Relaxed point defects in Be2N6Mg3Mo2 (P-3m1)

Each is one defect in a periodic cell, named by the atoms that it adds and removes. Nearby atoms may have rearranged, and its site needn't be the most stable one. Unless it was free, the lattice is the bulk crystal's, which may come from another functional.

One interstitial Mo atom (Be18Mg27Mo19N54, charge +1, atomic moments summing to 0.9 μB), loosely relaxed in r2SCAN:
118
Lattice="8.7523 0 0 4.3761 7.5797 0 0 0 15.586" pbc="T T T"
Be 4.379 0.841 0.663
Be 8.755 3.328 0.684
Be 2.918 3.371 0.664
Be 5.84 3.37 0.665
Be 7.262 5.917 0.684
Be 10.252 5.918 0.682
Be 1.548 0.895 1.065
Be 7.207 0.9 1.071
N 2.933 1.691 1.148
N 5.812 1.691 1.149
N 4.373 4.184 1.149
N 7.285 4.203 1.145
N 10.212 4.203 1.143
Be 4.383 5.789 1.065
N 8.749 6.738 1.143
N 8.749 1.689 1.406
N 5.839 6.728 1.4
N 11.658 6.729 1.395
Mg 8.752 5.051 2.533
Mg 4.375 2.524 2.563
Mg 7.295 2.587 2.661
Mg 10.209 2.585 2.658
Mg 5.888 5.022 2.66
Mg 11.615 5.022 2.655
Mg 7.345 7.546 2.656
Mg 10.158 7.545 2.656
Mg 4.375 7.577 2.792
N 4.378 0.85 3.919
N 7.272 0.857 3.95
N 2.926 3.365 3.92
N 5.83 3.365 3.921
N 8.754 3.391 3.931
N 7.315 5.885 3.931
N 10.195 5.884 3.929
N 1.486 0.856 3.95
N 4.377 5.869 3.951
Mo 2.92 1.684 5.214
Mo 5.834 1.682 5.213
Mo 8.755 1.689 5.22
Mo 4.378 4.207 5.213
Mo 7.302 4.215 5.213
Mo 10.203 4.213 5.213
Mo 5.841 6.733 5.22
Mo 8.755 6.728 5.213
Mo 11.66 6.736 5.221
N 1.465 0.844 6.491
N 4.378 0.841 6.482
N 7.294 0.846 6.491
N 2.918 3.371 6.482
N 5.839 3.369 6.482
N 8.754 3.372 6.489
N 4.377 5.893 6.489
N 7.299 5.895 6.488
N 10.211 5.893 6.489
Mg 1.459 2.526 7.792
Mg 4.377 2.526 7.786
Mg 7.293 2.528 7.793
Mg 2.917 5.05 7.793
Mg 5.835 5.051 7.791
Mg 8.752 5.052 7.796
Mg 4.376 7.578 7.792
Mg 7.295 7.579 7.792
Mg 10.21 7.579 7.791
N 2.92 1.684 9.095
N 5.83 1.683 9.095
N 8.751 1.684 9.093
N 4.375 4.204 9.096
N 7.291 4.21 9.101
N 10.209 4.206 9.102
N 5.835 6.733 9.094
N 8.751 6.736 9.101
N 11.664 6.733 9.093
Mo 1.467 0.845 10.363
Mo 4.375 0.847 10.37
Mo 7.288 0.844 10.364
Mo 2.922 3.366 10.372
Mo 5.832 3.364 10.37
Mo 8.749 3.368 10.37
Mo 4.374 5.888 10.363
Mo 7.296 5.895 10.371
Mo 10.21 5.891 10.369
N 8.752 1.709 11.634
N 5.857 6.721 11.634
N 11.644 6.721 11.634
N 2.936 1.693 11.655
N 5.813 1.693 11.653
N 4.376 4.185 11.653
N 7.3 4.214 11.665
N 10.201 4.212 11.665
N 8.752 6.727 11.665
Mg 0.002 0 12.793
Mg 2.971 0.032 12.93
Mg 5.785 0.032 12.927
Mg 1.515 2.556 12.929
Mg 7.24 2.556 12.923
Mg 2.921 4.991 12.926
Mg 5.834 4.992 12.925
Mg 8.754 5.054 13.022
Mg 4.378 2.526 13.052
N 1.471 0.849 14.191
N 7.29 0.849 14.18
N 4.38 5.888 14.182
N 4.381 0.838 14.442
N 2.917 3.374 14.441
N 5.845 3.374 14.44
N 8.756 3.393 14.435
N 7.317 5.886 14.436
N 10.196 5.886 14.436
Be 8.746 1.788 14.513
Be 5.922 6.676 14.521
Be 11.58 6.683 14.518
Be 2.878 1.659 14.903
Be 5.87 1.659 14.9
Be 4.374 4.247 14.9
Be 7.29 4.206 14.919
Be 10.211 4.207 14.92
Be 8.751 6.736 14.921
Mo 8.751 0 15.583

N in place of one Mg atom (Be18Mg26Mo18N55, charge +1), loosely relaxed in r2SCAN:
117
Lattice="8.7523 0 0 4.3761 7.5797 0 0 0 15.586" pbc="T T T"
Be 7.157 0.913 0.547
Be 8.742 3.445 0.633
Be 7.343 5.873 0.639
Be 10.163 5.888 0.638
Be 1.505 0.735 0.653
Be 4.367 0.837 0.67
Be 2.929 3.366 0.675
Be 5.837 3.386 0.672
Be 4.484 5.917 0.656
N 5.941 6.669 1.042
N 8.763 1.51 1.089
N 2.904 1.671 1.143
N 5.798 1.701 1.114
N 4.378 4.225 1.144
N 7.313 4.174 1.139
N 10.214 4.203 1.145
N 8.787 6.732 1.139
N 11.782 6.789 1.066
N 8.126 0.351 1.929
Mg 5.809 5.129 2.543
Mg 7.218 7.562 2.542
Mg 5.899 0.038 2.574
Mg 1.453 2.455 2.56
Mg 4.368 2.531 2.555
Mg 7.293 2.457 2.573
Mg 2.975 5.094 2.564
Mg 8.759 5.052 2.556
N 4.375 0.847 3.912
N 2.919 3.375 3.904
N 5.833 3.381 3.911
N 8.752 3.355 3.882
N 7.293 5.9 3.887
N 10.228 5.912 3.883
N 1.494 0.868 3.958
N 4.376 5.867 3.955
N 7.224 0.895 4.056
Mo 2.911 1.676 5.201
Mo 5.811 1.697 5.227
Mo 8.734 1.663 5.179
Mo 4.367 4.214 5.2
Mo 7.294 4.219 5.169
Mo 10.198 4.215 5.169
Mo 5.82 6.743 5.159
Mo 8.742 6.728 5.17
Mo 11.673 6.752 5.185
N 8.754 3.373 6.44
N 7.292 5.899 6.446
N 10.211 5.898 6.441
N 1.458 0.845 6.46
N 4.369 0.836 6.466
N 7.29 0.851 6.505
N 2.909 3.379 6.459
N 5.841 3.389 6.468
N 4.379 5.905 6.464
Mg 0.001 0.002 7.812
Mg 4.375 2.53 7.811
Mg 7.297 2.53 7.812
Mg 10.209 2.528 7.804
Mg 5.837 5.059 7.806
Mg 8.753 5.053 7.797
Mg 11.67 5.056 7.804
Mg 7.293 7.575 7.806
Mg 10.214 7.577 7.812
N 2.919 1.681 9.135
N 5.834 1.682 9.14
N 8.754 1.683 9.14
N 4.375 4.206 9.137
N 7.298 4.209 9.137
N 10.209 4.208 9.135
N 5.84 6.734 9.137
N 8.757 6.73 9.135
N 11.672 6.731 9.14
Mo 1.463 0.844 10.417
Mo 4.38 0.84 10.419
Mo 7.299 0.84 10.422
Mo 2.916 3.369 10.419
Mo 5.841 3.367 10.419
Mo 8.759 3.365 10.42
Mo 4.384 5.894 10.417
Mo 7.307 5.894 10.42
Mo 10.224 5.893 10.419
N 2.921 1.681 11.705
N 5.834 1.682 11.709
N 8.756 1.681 11.713
N 4.378 4.206 11.704
N 7.301 4.202 11.71
N 10.212 4.207 11.718
N 5.846 6.731 11.7
N 8.765 6.733 11.709
N 11.674 6.733 11.712
Mg 5.845 0.004 13.042
Mg 1.474 2.516 13.047
Mg 4.37 2.533 13.037
Mg 7.298 2.521 13.042
Mg 2.936 5.049 13.044
Mg 5.849 5.046 13.036
Mg 8.768 5.048 13.046
Mg 4.406 7.566 13.027
Mg 7.311 7.575 13.038
N 1.482 0.825 14.428
N 4.374 0.844 14.446
N 7.284 0.854 14.425
N 5.837 3.379 14.447
N 4.407 5.894 14.424
N 7.352 5.866 14.417
N 8.776 3.339 14.488
N 2.931 3.367 14.46
N 10.251 5.896 14.48
Be 8.771 1.627 14.896
Be 2.91 1.679 14.927
Be 5.77 1.722 14.89
Be 4.375 4.219 14.926
Be 7.291 4.193 14.911
Be 10.241 4.192 14.927
Be 5.894 6.697 14.901
Be 8.767 6.742 14.911
Be 11.723 6.74 14.887

N in place of one Mg atom (Be18Mg26Mo18N55, charge +3), loosely relaxed in r2SCAN:
117
Lattice="8.7523 0 0 4.3761 7.5797 0 0 0 15.586" pbc="T T T"
Be 1.618 0.938 0.494
Be 7.175 0.712 0.638
Be 8.748 3.623 0.582
Be 4.2 5.849 0.633
Be 7.486 5.784 0.592
Be 10.153 5.864 0.641
Be 4.387 0.835 0.672
Be 2.915 3.383 0.673
Be 5.83 3.366 0.678
N 11.534 6.656 1.043
N 2.931 1.693 1.13
N 5.852 1.673 1.149
N 4.374 4.228 1.148
N 7.29 4.209 1.143
N 10.176 4.169 1.138
N 8.699 6.729 1.139
N 8.838 1.366 1.219
N 5.62 6.958 1.208
N 0.331 0.179 1.861
Mg 2.924 0.026 2.615
Mg 1.482 2.52 2.613
Mg 4.388 2.532 2.575
Mg 7.307 2.466 2.593
Mg 5.788 5.09 2.595
Mg 8.751 5.053 2.613
Mg 11.688 5.123 2.581
Mg 10.281 7.56 2.581
N 4.393 0.846 3.911
N 2.932 3.38 3.91
N 5.844 3.374 3.905
N 8.755 3.36 3.891
N 7.284 5.904 3.89
N 10.216 5.899 3.905
N 1.505 0.872 3.961
N 7.268 0.863 3.958
N 4.381 5.862 3.956
Mo 2.925 1.685 5.207
Mo 5.829 1.684 5.208
Mo 8.75 1.668 5.174
Mo 4.377 4.208 5.207
Mo 7.29 4.21 5.181
Mo 10.213 4.206 5.181
Mo 5.817 6.745 5.17
Mo 8.747 6.73 5.18
Mo 11.684 6.742 5.172
N 8.757 3.372 6.439
N 7.294 5.9 6.44
N 10.215 5.898 6.442
N 1.465 0.846 6.46
N 4.382 0.836 6.464
N 7.301 0.843 6.462
N 2.918 3.376 6.464
N 5.848 3.377 6.463
N 4.382 5.902 6.463
Mg 0.002 0.001 7.807
Mg 4.379 2.529 7.813
Mg 7.298 2.526 7.804
Mg 10.21 2.527 7.805
Mg 5.837 5.057 7.806
Mg 8.752 5.054 7.799
Mg 11.67 5.058 7.805
Mg 7.293 7.578 7.807
Mg 10.214 7.577 7.806
N 2.915 1.682 9.143
N 5.833 1.682 9.143
N 8.749 1.684 9.144
N 4.373 4.212 9.145
N 7.293 4.209 9.144
N 10.205 4.21 9.14
N 5.834 6.737 9.146
N 8.748 6.731 9.142
N 11.665 6.735 9.143
Mo 1.458 0.847 10.423
Mo 4.378 0.839 10.419
Mo 7.294 0.845 10.42
Mo 2.918 3.368 10.419
Mo 5.834 3.37 10.421
Mo 8.756 3.368 10.425
Mo 4.375 5.902 10.421
Mo 7.292 5.896 10.425
Mo 10.212 5.896 10.425
N 2.92 1.684 11.701
N 5.833 1.68 11.703
N 8.748 1.682 11.713
N 4.372 4.214 11.702
N 7.292 4.208 11.714
N 10.205 4.205 11.706
N 5.832 6.737 11.711
N 8.744 6.733 11.706
N 11.663 6.736 11.705
Mg 2.922 0.012 13.012
Mg 1.472 2.525 13.01
Mg 4.392 2.537 13.008
Mg 7.282 2.519 13.019
Mg 11.664 5.049 13.016
Mg 5.822 5.051 13.017
Mg 8.75 5.052 13.024
Mg 10.202 7.579 13.018
Mg 13.111 7.57 13.002
N 1.487 0.862 14.423
N 4.395 0.852 14.446
N 2.934 3.383 14.445
N 10.17 5.873 14.414
N 7.303 0.839 14.474
N 8.74 3.338 14.511
N 5.827 3.366 14.451
N 4.375 5.906 14.474
N 7.256 5.905 14.509
Be 8.749 1.639 14.861
Be 2.999 1.732 14.866
Be 5.834 1.694 14.915
Be 4.385 4.201 14.912
Be 7.224 4.175 14.882
Be 10.241 4.192 14.885
Be 11.605 6.7 14.893
Be 5.793 6.759 14.864
Be 8.748 6.769 14.888

N in place of one Mg atom (Be18Mg26Mo18N55, charge -1, atomic moments summing to 1.7 μB), loosely relaxed in r2SCAN:
117
Lattice="8.7523 0 0 4.3761 7.5797 0 0 0 15.586" pbc="T T T"
Be 1.468 0.85 0.655
Be 4.384 0.848 0.655
Be 7.301 0.851 0.655
Be 2.925 3.375 0.655
Be 5.843 3.375 0.657
Be 8.762 3.378 0.657
Be 4.386 5.901 0.655
Be 7.304 5.902 0.657
Be 10.218 5.901 0.655
N 2.918 1.685 1.123
N 5.834 1.686 1.123
N 8.755 1.687 1.125
N 4.377 4.21 1.123
N 7.296 4.212 1.128
N 10.211 4.212 1.126
N 5.839 6.738 1.124
N 8.753 6.738 1.126
N 11.67 6.738 1.122
Mg 4.368 2.523 2.523
Mg 7.292 2.526 2.529
Mg 10.202 2.523 2.531
Mg 8.745 5.05 2.536
Mg 5.833 5.053 2.529
Mg 11.663 5.051 2.526
Mg 7.286 7.575 2.531
Mg 10.205 7.576 2.526
Mg 13.123 7.577 2.525
N 1.445 0.836 3.838
N 4.36 0.831 3.828
N 7.283 0.842 3.819
N 2.898 3.362 3.828
N 5.833 3.37 3.828
N 4.37 5.889 3.819
N 10.194 5.888 3.837
N 8.74 3.365 3.854
N 7.282 5.888 3.855
Mo 2.897 1.673 5.114
Mo 5.814 1.691 5.101
Mo 8.731 1.665 5.142
Mo 4.369 4.191 5.101
Mo 10.191 4.198 5.131
Mo 5.808 6.73 5.141
Mo 8.729 6.728 5.131
Mo 11.658 6.731 5.115
Mo 7.277 4.201 5.154
N 7.232 0.891 6.319
N 4.386 5.818 6.32
N 1.471 0.851 6.377
N 4.336 0.853 6.414
N 2.904 3.329 6.414
N 5.822 3.363 6.427
N 8.745 3.355 6.445
N 7.277 5.897 6.446
N 10.175 5.876 6.394
Mg 5.744 0.05 7.652
Mg 2.914 4.949 7.652
Mg 7.34 2.437 7.787
Mg 10.149 2.426 7.785
Mg 4.378 2.527 7.776
Mg 8.745 5.049 7.792
Mg 5.779 5.138 7.787
Mg 7.176 7.578 7.784
N 11.902 6.869 8.153
N 2.925 1.689 9.136
N 5.867 1.676 9.142
N 4.385 4.242 9.142
N 10.243 4.241 9.149
N 8.795 6.75 9.147
N 8.759 1.736 9.231
N 7.309 4.22 9.15
N 5.883 6.717 9.23
N 11.78 6.803 9.408
Mo 1.482 0.856 10.449
Mo 4.408 0.856 10.43
Mo 2.945 3.392 10.43
Mo 5.856 3.381 10.431
Mo 7.334 0.927 10.527
Mo 8.781 3.397 10.458
Mo 4.467 5.891 10.525
Mo 7.333 5.909 10.458
Mo 10.228 5.906 10.49
N 2.944 1.701 11.723
N 5.842 1.717 11.749
N 4.409 4.203 11.748
N 7.312 4.223 11.742
N 10.239 4.224 11.745
N 8.778 6.757 11.746
N 8.792 1.722 11.775
N 5.886 6.754 11.775
N 11.705 6.759 11.793
Mg 0.027 0.018 13.085
Mg 2.943 0.02 13.065
Mg 5.857 0.017 13.073
Mg 1.487 2.542 13.065
Mg 4.393 2.538 13.061
Mg 7.311 2.549 13.076
Mg 2.941 5.067 13.073
Mg 5.862 5.06 13.076
Mg 8.771 5.065 13.068
N 1.476 0.855 14.465
N 4.391 0.853 14.461
N 7.308 0.857 14.467
N 2.932 3.38 14.461
N 5.851 3.381 14.466
N 8.767 3.383 14.465
N 4.394 5.904 14.467
N 7.311 5.905 14.465
N 10.224 5.905 14.465
Be 2.925 1.689 14.939
Be 5.842 1.691 14.94
Be 8.761 1.694 14.941
Be 4.385 4.214 14.94
Be 7.303 4.217 14.944
Be 10.217 4.217 14.939
Be 5.847 6.741 14.941
Be 8.76 6.741 14.939
Be 11.677 6.742 14.94

N in place of one Mg atom (Be18Mg26Mo18N55, charge -3), loosely relaxed in r2SCAN:
117
Lattice="8.7523 0 0 4.3761 7.5797 0 0 0 15.586" pbc="T T T"
Be 1.444 0.862 0.623
Be 4.321 0.92 0.613
Be 5.745 3.376 0.613
Be 8.774 3.361 0.59
Be 4.352 5.899 0.623
Be 7.275 5.907 0.622
Be 10.231 5.881 0.59
Be 2.888 3.391 0.672
N 8.829 1.737 0.991
N 11.659 6.63 0.987
N 2.866 1.69 1.11
N 5.646 1.79 1.079
N 4.341 4.243 1.11
N 7.269 4.23 1.083
N 10.184 4.219 1.096
N 5.811 6.743 1.053
N 8.717 6.737 1.086
Be 8.141 0.347 1.561
Mg 5.764 0.035 2.303
Mg 7.228 2.551 2.296
Mg 2.814 0.007 2.526
Mg 10.131 2.447 2.536
Mg 4.353 2.536 2.537
Mg 8.753 5.045 2.512
Mg 5.776 5.128 2.523
Mg 11.698 5.162 2.54
N 7.479 0.717 2.897
N 4.416 0.83 3.883
N 5.865 3.341 3.881
N 8.758 3.337 3.883
N 2.928 3.367 3.886
N 7.301 5.89 3.859
N 10.239 5.911 3.885
N 1.503 0.863 3.961
N 4.386 5.853 3.962
N 7.397 0.785 4.183
Mo 2.953 1.669 5.198
Mo 5.848 1.676 5.236
Mo 4.404 4.189 5.196
Mo 7.312 4.184 5.159
Mo 10.221 4.21 5.17
Mo 5.849 6.731 5.178
Mo 8.776 6.728 5.163
Mo 8.82 1.68 5.274
Mo 11.703 6.675 5.276
N 1.518 0.825 6.517
N 4.393 0.818 6.492
N 2.936 3.362 6.483
N 5.864 3.37 6.491
N 8.78 3.391 6.494
N 4.426 5.86 6.516
N 7.317 5.881 6.455
N 10.204 5.868 6.496
N 7.325 0.827 6.555
Mg 1.48 2.523 7.791
Mg 4.39 2.518 7.783
Mg 7.312 2.523 7.794
Mg 2.931 5.037 7.79
Mg 5.86 5.042 7.783
Mg 8.761 5.048 7.78
Mg 4.404 7.564 7.806
Mg 7.317 7.561 7.782
Mg 10.223 7.566 7.796
N 2.926 1.679 9.134
N 5.836 1.682 9.13
N 8.764 1.681 9.131
N 4.38 4.2 9.135
N 7.299 4.207 9.129
N 10.218 4.203 9.134
N 5.849 6.727 9.132
N 8.756 6.729 9.131
N 11.675 6.723 9.132
Mo 1.465 0.839 10.415
Mo 4.381 0.841 10.415
Mo 7.298 0.84 10.411
Mo 2.922 3.364 10.423
Mo 5.839 3.367 10.416
Mo 8.757 3.366 10.413
Mo 4.386 5.892 10.414
Mo 7.303 5.889 10.417
Mo 10.217 5.889 10.414
N 2.922 1.684 11.705
N 5.827 1.687 11.688
N 8.76 1.687 11.685
N 4.375 4.204 11.704
N 7.294 4.207 11.701
N 10.212 4.206 11.705
N 5.841 6.733 11.696
N 8.754 6.737 11.7
N 11.67 6.726 11.684
Mg 8.741 0.009 13.044
Mg 2.913 0.005 13.056
Mg 5.834 0.018 13.052
Mg 4.395 2.519 13.096
Mg 7.279 2.523 13.054
Mg 10.19 2.522 13.067
Mg 5.831 5.059 13.055
Mg 8.744 5.061 13.054
Mg 11.665 5.077 13.068
N 7.284 0.851 14.273
N 1.46 0.841 14.385
N 4.353 0.841 14.417
N 2.904 3.381 14.431
N 5.826 3.4 14.415
N 8.736 3.394 14.395
N 4.383 5.9 14.383
N 7.29 5.903 14.408
N 10.185 5.903 14.394
Be 8.644 1.639 14.931
Be 2.881 1.691 14.908
Be 4.353 4.234 14.907
Be 7.269 4.215 14.909
Be 10.191 4.218 14.899
Be 5.821 6.741 14.899
Be 8.734 6.751 14.91
Be 11.649 6.848 14.929
Be 5.941 1.612 15.021

N in place of one Mg atom (Be18Mg26Mo18N55, charge -2, atomic moments summing to 0.8 μB), loosely relaxed in r2SCAN:
117
Lattice="8.7523 0 0 4.3761 7.5797 0 0 0 15.586" pbc="T T T"
Be 1.454 0.879 0.617
Be 4.314 0.917 0.611
Be 5.747 3.372 0.619
Be 8.764 3.369 0.6
Be 4.338 5.868 0.61
Be 7.258 5.909 0.622
Be 10.219 5.872 0.588
Be 2.886 3.388 0.661
N 8.821 1.738 1.036
N 11.657 6.615 1.006
N 2.866 1.692 1.114
N 5.655 1.777 1.102
N 4.339 4.23 1.112
N 7.258 4.227 1.098
N 10.179 4.215 1.104
N 8.699 6.734 1.089
N 5.765 6.764 1.073
Be 8.286 0.257 1.556
Mg 5.747 0.025 2.271
Mg 7.231 2.508 2.289
Mg 2.813 0.009 2.522
Mg 4.349 2.538 2.527
Mg 10.155 2.472 2.531
Mg 8.741 5.043 2.506
Mg 5.778 5.115 2.518
Mg 11.689 5.134 2.527
N 7.518 0.571 2.893
N 4.424 0.836 3.875
N 5.87 3.345 3.879
N 8.765 3.342 3.884
N 2.933 3.371 3.882
N 7.301 5.897 3.862
N 10.238 5.91 3.882
N 1.51 0.872 3.956
N 4.392 5.849 3.952
N 7.42 0.85 4.147
Mo 2.961 1.675 5.193
Mo 5.849 1.686 5.225
Mo 4.406 4.195 5.192
Mo 7.32 4.195 5.16
Mo 10.23 4.215 5.171
Mo 5.851 6.738 5.175
Mo 8.779 6.736 5.158
Mo 11.712 6.679 5.24
Mo 8.844 1.69 5.263
N 1.52 0.834 6.51
N 4.404 0.825 6.482
N 7.332 0.833 6.529
N 2.941 3.368 6.477
N 5.865 3.376 6.48
N 8.788 3.393 6.485
N 4.415 5.871 6.503
N 7.319 5.889 6.451
N 10.223 5.882 6.478
Mg 1.485 2.529 7.806
Mg 4.392 2.523 7.794
Mg 7.313 2.526 7.799
Mg 2.931 5.04 7.801
Mg 5.86 5.049 7.795
Mg 8.765 5.054 7.787
Mg 4.402 7.572 7.812
Mg 7.318 7.568 7.794
Mg 10.229 7.575 7.801
N 2.929 1.683 9.133
N 5.839 1.686 9.127
N 8.761 1.684 9.128
N 4.379 4.204 9.131
N 7.301 4.208 9.128
N 10.217 4.209 9.13
N 5.844 6.734 9.13
N 8.755 6.731 9.128
N 11.675 6.727 9.126
Mo 1.466 0.849 10.415
Mo 4.385 0.843 10.415
Mo 7.297 0.837 10.411
Mo 2.917 3.369 10.424
Mo 5.837 3.373 10.416
Mo 8.762 3.368 10.415
Mo 4.382 5.891 10.415
Mo 7.293 5.892 10.416
Mo 10.216 5.893 10.415
N 2.922 1.686 11.708
N 5.828 1.69 11.689
N 8.755 1.688 11.689
N 4.373 4.206 11.707
N 7.294 4.208 11.703
N 10.21 4.211 11.71
N 5.835 6.739 11.7
N 8.75 6.737 11.702
N 11.668 6.728 11.688
Mg 8.732 0.012 13.044
Mg 2.907 0.006 13.056
Mg 5.83 0.018 13.051
Mg 4.393 2.518 13.088
Mg 7.275 2.521 13.054
Mg 10.183 2.523 13.067
Mg 5.826 5.06 13.053
Mg 8.738 5.061 13.056
Mg 11.66 5.077 13.068
N 7.279 0.849 14.285
N 1.448 0.847 14.406
N 4.351 0.843 14.427
N 2.899 3.379 14.434
N 5.821 3.391 14.425
N 8.727 3.39 14.414
N 4.373 5.897 14.394
N 7.274 5.906 14.423
N 10.178 5.903 14.407
Be 8.626 1.638 14.945
Be 2.883 1.693 14.903
Be 4.351 4.22 14.901
Be 7.26 4.213 14.913
Be 10.186 4.214 14.899
Be 5.802 6.747 14.901
Be 8.724 6.75 14.912
Be 11.641 6.851 14.933
Be 5.935 1.611 15.02

N in place of one Be atom (Be17Mg27Mo18N55, charge +1), loosely relaxed in r2SCAN:
117
Lattice="8.7523 0 0 4.3761 7.5797 0 0 0 15.586" pbc="T T T"
Be 4.376 0.776 0.612
Be 7.304 0.777 0.61
Be 2.86 3.4 0.612
Be 5.835 3.367 0.647
Be 8.815 3.399 0.608
Be 4.328 5.936 0.609
Be 7.347 5.937 0.609
Be 10.215 5.897 0.647
N 2.756 1.591 1.058
N 8.902 1.594 1.051
N 5.83 1.679 1.141
N 4.371 4.203 1.142
N 7.29 4.205 1.145
N 10.208 4.207 1.142
N 8.748 6.735 1.142
N 11.67 6.735 1.144
N 5.833 6.898 1.054
N 1.454 0.842 1.354
Mg 5.835 0 2.548
Mg 2.918 5.052 2.548
Mg 8.75 5.051 2.547
Mg 4.398 2.538 2.587
Mg 7.268 2.539 2.586
Mg 5.834 5.024 2.585
Mg 10.21 2.548 2.653
Mg 7.311 7.568 2.651
Mg 13.111 7.567 2.652
N 4.378 0.852 3.887
N 7.3 0.853 3.886
N 2.926 3.365 3.888
N 5.838 3.37 3.897
N 8.749 3.366 3.888
N 4.388 5.895 3.888
N 7.288 5.895 3.887
N 10.213 5.897 3.883
N 1.463 0.845 3.977
Mo 2.918 1.682 5.21
Mo 5.838 1.685 5.183
Mo 8.755 1.685 5.209
Mo 4.378 4.209 5.183
Mo 7.294 4.212 5.184
Mo 10.211 4.217 5.182
Mo 5.837 6.738 5.211
Mo 8.757 6.734 5.181
Mo 11.665 6.736 5.179
N 1.462 0.844 6.5
N 4.386 0.842 6.47
N 7.292 0.842 6.47
N 2.921 3.376 6.47
N 5.838 3.371 6.468
N 8.755 3.378 6.47
N 4.374 5.893 6.468
N 7.303 5.894 6.471
N 10.215 5.898 6.464
Mg 5.837 0.001 7.811
Mg 4.379 2.527 7.812
Mg 7.293 2.528 7.812
Mg 10.211 2.53 7.817
Mg 2.918 5.052 7.812
Mg 5.835 5.052 7.812
Mg 8.754 5.054 7.812
Mg 4.374 7.577 7.816
Mg 7.299 7.578 7.817
N 2.92 1.685 9.13
N 5.834 1.685 9.135
N 8.747 1.682 9.13
N 4.377 4.207 9.135
N 7.291 4.209 9.135
N 10.209 4.211 9.134
N 5.833 6.732 9.131
N 8.755 6.734 9.135
N 11.666 6.734 9.133
Mo 1.461 0.845 10.411
Mo 4.38 0.845 10.414
Mo 7.29 0.842 10.415
Mo 2.921 3.372 10.415
Mo 5.837 3.369 10.424
Mo 8.75 3.368 10.414
Mo 4.375 5.892 10.414
Mo 7.295 5.894 10.415
Mo 10.216 5.893 10.418
N 2.931 1.691 11.689
N 5.834 1.685 11.715
N 8.737 1.689 11.688
N 4.377 4.208 11.715
N 7.292 4.209 11.714
N 10.209 4.209 11.709
N 5.833 6.721 11.687
N 8.754 6.736 11.708
N 11.669 6.736 11.71
Mg 0.012 0.007 12.991
Mg 2.911 0.006 12.991
Mg 5.838 0.007 13.023
Mg 1.461 2.516 12.991
Mg 4.373 2.525 13.048
Mg 7.302 2.525 13.047
Mg 2.925 5.051 13.022
Mg 5.838 5.061 13.046
Mg 8.75 5.052 13.022
N 1.463 0.844 14.243
N 10.217 5.899 14.449
N 4.376 0.84 14.462
N 7.304 0.841 14.461
N 2.915 3.37 14.461
N 5.839 3.372 14.463
N 8.763 3.373 14.458
N 4.379 5.904 14.46
N 7.302 5.903 14.457
Be 2.815 1.624 14.871
Be 8.852 1.622 14.867
Be 5.833 1.683 14.918
Be 4.375 4.207 14.918
Be 7.291 4.208 14.915
Be 10.21 4.219 14.873
Be 8.759 6.73 14.874
Be 11.662 6.731 14.874
Be 5.832 6.851 14.865

N in place of one Be atom (Be17Mg27Mo18N55, charge -1), loosely relaxed in r2SCAN:
117
Lattice="8.7523 0 0 4.3761 7.5797 0 0 0 15.586" pbc="T T T"
Be 7.255 0.798 0.627
Be 4.429 0.908 0.642
Be 3.003 3.376 0.649
Be 5.852 3.375 0.646
Be 8.772 3.376 0.613
Be 4.338 5.885 0.633
Be 7.3 5.916 0.617
Be 10.196 5.885 0.643
N 8.63 1.609 1.105
N 5.898 1.691 1.121
N 7.305 4.208 1.13
N 10.21 4.18 1.129
N 4.414 4.254 1.124
N 5.732 6.646 1.118
N 8.732 6.746 1.126
N 11.637 6.714 1.128
N 1.195 0.813 1.235
N 3.198 1.841 1.166
Mg 2.846 0.118 2.416
Mg 1.545 2.463 2.484
Mg 7.295 2.515 2.545
Mg 4.435 2.553 2.549
Mg 2.909 5.036 2.522
Mg 5.832 5.052 2.545
Mg 8.743 5.052 2.525
Mg 10.184 7.576 2.522
Mg 13.089 7.544 2.622
N 4.38 0.844 3.885
N 7.291 0.84 3.889
N 2.927 3.372 3.888
N 5.848 3.373 3.883
N 8.772 3.354 3.869
N 4.375 5.887 3.893
N 7.293 5.914 3.871
N 10.215 5.894 3.872
N 1.473 0.845 3.953
Mo 2.925 1.682 5.183
Mo 5.84 1.683 5.175
Mo 8.76 1.68 5.184
Mo 4.38 4.207 5.176
Mo 7.301 4.211 5.161
Mo 10.214 4.209 5.162
Mo 5.841 6.739 5.183
Mo 8.754 6.739 5.159
Mo 11.663 6.734 5.174
N 1.468 0.844 6.481
N 4.386 0.842 6.462
N 7.297 0.841 6.465
N 2.924 3.373 6.463
N 5.845 3.372 6.459
N 8.759 3.374 6.456
N 4.379 5.894 6.464
N 7.305 5.895 6.455
N 10.212 5.894 6.455
Mg 1.462 2.527 7.795
Mg 4.381 2.527 7.793
Mg 7.296 2.527 7.792
Mg 2.919 5.051 7.794
Mg 5.839 5.053 7.793
Mg 8.755 5.052 7.791
Mg 4.379 7.578 7.795
Mg 7.299 7.577 7.795
Mg 10.213 7.578 7.793
N 2.921 1.683 9.12
N 5.834 1.683 9.125
N 8.749 1.682 9.119
N 4.378 4.206 9.127
N 7.293 4.208 9.126
N 10.209 4.209 9.125
N 5.835 6.733 9.122
N 8.754 6.734 9.125
N 11.667 6.734 9.122
Mo 1.462 0.847 10.406
Mo 4.378 0.845 10.411
Mo 7.295 0.843 10.409
Mo 2.92 3.367 10.411
Mo 5.839 3.367 10.42
Mo 8.753 3.365 10.41
Mo 4.378 5.894 10.408
Mo 7.296 5.895 10.411
Mo 10.215 5.894 10.411
N 2.929 1.688 11.684
N 5.834 1.684 11.705
N 8.744 1.689 11.684
N 4.378 4.206 11.705
N 7.296 4.211 11.709
N 10.209 4.208 11.704
N 5.837 6.727 11.681
N 8.752 6.735 11.703
N 11.667 6.734 11.698
Mg 0.011 0.002 13.018
Mg 5.834 0.002 13.048
Mg 1.477 2.512 13.045
Mg 2.921 5.049 13.048
Mg 2.914 0.022 13.051
Mg 4.353 2.513 13.091
Mg 7.307 2.521 13.058
Mg 5.838 5.075 13.066
Mg 8.759 5.057 13.059
N 1.452 0.844 14.259
N 4.394 0.837 14.445
N 7.293 0.825 14.422
N 2.923 3.384 14.447
N 5.849 3.378 14.445
N 4.363 5.906 14.428
N 10.207 5.89 14.448
N 8.763 3.365 14.452
N 7.297 5.907 14.454
Be 8.816 1.603 14.905
Be 5.848 1.685 14.91
Be 4.385 4.221 14.915
Be 7.298 4.215 14.917
Be 10.235 4.193 14.92
Be 11.657 6.723 14.894
Be 8.751 6.76 14.922
Be 5.799 6.857 14.934
Be 2.787 1.614 15.056
